Relaxed structures: In0.5Ga0.5As0.0625Sb0.9375/In0.25Al0.0625Ga0.6875Sb on In0.125Al0.875Sb(001)

Each layer is strained to the substrate's lattice, and an alloy is one quasirandom cell.

Bulk In0.5Ga0.5As0.0625Sb0.9375, strained in its (001) plane (1 As, 8 Ga, 8 In and 15 Sb atoms), relaxed in r2SCAN+rVV10:
32
Lattice="8.7823 0 0 0 8.7823 0 0 0 12.7293" pbc="T T T"
Ga 0.041 4.356 0.739
Ga 4.357 4.365 0.742
In 0.125 0.041 0.836
Ga 4.265 0.046 0.831
Sb 6.591 4.388 2.171
Sb 6.479 -0.001 2.281
Sb 2.202 4.293 2.284
As 2.31 0.112 2.379
Ga 2.247 2.137 3.839
In 2.241 6.657 3.842
In 6.556 2.229 3.934
In 6.546 6.548 3.932
Sb 0.132 2.173 5.421
Sb 4.274 2.274 5.545
Sb 0.024 6.602 5.536
Sb 4.367 6.49 5.661
In 0.039 0.036 7.207
In 4.356 0.028 7.21
Ga 4.332 4.345 7.194
In 0.045 4.35 7.175
Sb 6.486 4.288 8.747
Sb 6.589 0.102 8.861
Sb 2.286 4.388 8.858
Sb 2.197 8.777 8.969
Ga 2.219 2.226 10.397
Ga 6.547 2.22 10.411
Ga 2.228 6.551 10.406
In 6.552 6.564 10.416
Sb 0.005 2.277 11.857
Sb 4.366 2.188 11.957
Sb 0.11 6.509 11.965
Sb 4.273 6.611 12.065

Bulk In0.25Al0.0625Ga0.6875Sb, strained in its (001) plane (1 Al, 11 Ga, 4 In and 16 Sb atoms), relaxed in r2SCAN+rVV10:
32
Lattice="8.7823 0 0 0 8.7823 0 0 0 12.4502" pbc="T T T"
Ga 4.415 4.411 0.765
In 8.758 4.408 0.76
Ga 4.415 8.766 0.759
In 8.756 8.766 0.757
Sb 2.283 4.483 2.332
Sb 2.294 8.696 2.307
Sb 6.484 -0.001 2.396
Sb 6.499 4.391 2.42
In 2.237 2.184 3.914
Ga 6.526 2.18 3.924
Ga 2.249 6.605 3.912
Ga 6.541 6.601 3.917
Sb 8.688 2.106 5.447
Sb 0.003 6.671 5.364
Sb 4.396 6.588 5.492
Sb 4.469 2.198 5.578
Ga 4.412 4.415 7.031
In 8.771 4.412 7.021
Ga 4.406 8.762 7.027
Ga 8.763 8.757 7.016
Sb 2.208 8.774 8.526
Sb 2.3 4.398 8.607
Sb 6.491 4.402 8.635
Sb 6.57 8.765 8.557
Al 2.244 2.178 10.093
Ga 6.532 2.176 10.094
Ga 2.253 6.605 10.085
Ga 6.54 6.602 10.09
Sb 8.771 2.196 11.514
Sb 8.777 6.586 11.485
Sb 4.399 2.183 11.706
Sb 4.411 6.601 11.673

A superlattice of the two layers (1 Al, 2 As, 28 Ga, 19 In and 46 Sb atoms), relaxed in r2SCAN:
96
Lattice="8.7823 0 0 0 8.7823 0 0 0 37.7695" pbc="T T T"
Ga 0.007 4.398 0.683
Ga 4.388 4.4 0.74
In 0.098 -0.001 0.836
Ga 4.294 0.003 0.84
Sb 2.188 4.319 2.223
Sb 6.602 4.419 2.184
As 2.307 0.088 2.348
Sb 6.482 8.757 2.314
Ga 2.246 2.144 3.782
In 2.24 6.648 3.833
In 6.563 2.238 3.916
In 6.551 6.543 3.974
Sb 0.145 2.178 5.391
Sb 4.267 2.28 5.511
Sb 0.039 6.605 5.544
Sb 4.354 6.487 5.664
In 4.353 0.039 7.192
In 0.051 0.051 7.191
In 0.055 4.343 7.159
Ga 4.329 4.336 7.183
Sb 6.492 4.288 8.725
Sb 6.595 0.107 8.839
Sb 2.286 4.384 8.846
Sb 2.2 8.778 8.957
Ga 2.221 2.226 10.377
Ga 6.554 2.223 10.39
Ga 2.23 6.548 10.394
In 6.561 6.565 10.396
Sb 0.014 2.283 11.84
Sb 4.368 2.191 11.923
Sb 0.117 6.5 11.96
Sb 4.28 6.609 12.042
Ga 4.358 4.358 13.442
In 0.133 0.046 13.54
Ga 4.265 0.055 13.522
Ga 0.055 4.347 13.474
Sb 6.578 4.368 14.877
Sb 6.478 0.017 14.958
Sb 2.232 4.284 15.019
As 2.32 0.121 15.081
In 2.273 6.671 16.545
Ga 2.281 2.12 16.584
In 6.538 2.217 16.65
In 6.522 6.559 16.582
Sb 0.124 2.171 18.117
Sb 0.005 6.606 18.153
Sb 4.301 2.201 18.337
Sb 4.398 6.572 18.372
In 0.017 4.386 19.815
Ga 4.394 8.778 19.837
In 8.765 0.003 19.858
Ga 4.366 4.388 19.887
Sb 2.295 8.691 21.414
Sb 6.474 0.02 21.469
Sb 6.512 4.367 21.467
Sb 2.263 4.483 21.466
In 2.229 2.174 23.02
Ga 6.525 2.185 23.013
Ga 2.242 6.611 23.022
Ga 6.54 6.594 22.965
Sb 8.769 6.671 24.447
Sb 8.68 2.104 24.542
Sb 4.407 6.585 24.57
Sb 4.47 2.2 24.666
Ga 4.414 4.416 26.115
In 8.767 4.413 26.108
Ga 4.411 8.76 26.107
Ga 8.756 8.755 26.1
Sb 2.207 8.774 27.603
Sb 6.57 8.766 27.637
Sb 2.301 4.398 27.691
Sb 6.488 4.4 27.723
Al 2.242 2.175 29.177
Ga 6.531 2.171 29.174
Ga 2.25 6.607 29.164
Ga 6.539 6.607 29.166
Sb 8.765 2.198 30.597
Sb 8.771 6.584 30.56
Sb 4.413 6.613 30.746
Sb 4.402 2.169 30.786
Ga 4.426 4.413 32.258
In 8.735 4.411 32.293
Ga 4.416 8.76 32.314
In 8.751 8.761 32.28
Sb 2.298 4.486 33.801
Sb 2.275 8.69 33.842
Sb 6.469 4.403 33.955
Sb 6.5 8.772 33.95
In 2.231 2.213 35.397
Ga 2.245 6.572 35.409
Ga 6.514 2.186 35.453
Ga 6.53 6.598 35.495
Sb 8.697 2.251 36.941
Sb 0.036 6.536 36.895
Sb 4.343 6.612 37.038
Sb 4.439 2.177 37.085
